Relaxed crystal structures

CaNiO2 (R-3m), relaxed in r2SCAN+U:
{"group": "R-3m", "cell": {"a": 3.2, "c": 15.065}, "sites": [["Ca", "3a", 0, 0, 0], ["Ni", "3b", 0, 0, 0.5], ["O", "6c", 0, 0, 0.2408]]}

Sr2NiO3 (Immm), relaxed in r2SCAN+U:
{"group": "Immm", "cell": {"a": 3.565, "b": 3.794, "c": 12.508}, "sites": [["Sr", "4i", 0, 0, 0.354], ["Ni", "2a", 0, 0, 0], ["O", "2d", 0.5, 0, 0.5], ["O", "4i", 0, 0, 0.1528]]}

Sr2NiO3 (Immm), relaxed in r2SCAN:
{"group": "Immm", "cell": {"a": 3.579, "b": 3.783, "c": 12.476}, "sites": [["Sr", "4i", 0, 0, 0.3544], ["Ni", "2a", 0, 0, 0], ["O", "2d", 0.5, 0, 0.5], ["O", "4i", 0, 0, 0.1526]]}

Sr3NiO4 (Pmmm), relaxed in r2SCAN+U:
{"group": "Pmmm", "cell": {"a": 3.588, "b": 3.766, "c": 8.814}, "sites": [["Sr", "2t", 0.5, 0.5, 0.2073], ["Sr", "1c", 0, 0, 0.5], ["Ni", "1a", 0, 0, 0], ["O", "1e", 0, 0.5, 0], ["O", "2q", 0, 0, 0.217], ["O", "1h", 0.5, 0.5, 0.5]]}

Ba2NiO3 (Immm), relaxed in r2SCAN+U:
{"group": "Immm", "cell": {"a": 3.751, "b": 4.221, "c": 13.096}, "sites": [["Ba", "4i", 0, 0, 0.355], ["Ni", "2a", 0, 0, 0], ["O", "2d", 0.5, 0, 0.5], ["O", "4i", 0, 0, 0.1458]]}

Ba3NiO4 (Pmmm), relaxed in r2SCAN+U:
{"group": "Pmmm", "cell": {"a": 3.919, "b": 3.914, "c": 9.231}, "sites": [["Ba", "2t", 0.5, 0.5, 0.202], ["Ba", "1c", 0, 0, 0.5], ["Ni", "1a", 0, 0, 0], ["O", "1e", 0, 0.5, 0], ["O", "2q", 0, 0, 0.207], ["O", "1h", 0.5, 0.5, 0.5]]}

Ba3NiO4 (P42/mmc), relaxed in r2SCAN+U:
{"group": "P4_2/mmc", "cell": {"a": 3.916, "c": 18.462}, "sites": [["Ba", "4h", 0.5, 0.5, 0.101], ["Ba", "2e", 0, 0, 0.25], ["Ni", "2a", 0, 0, 0], ["O", "2c", 0, 0.5, 0], ["O", "4g", 0, 0, 0.1035], ["O", "2f", 0.5, 0.5, 0.25]]}
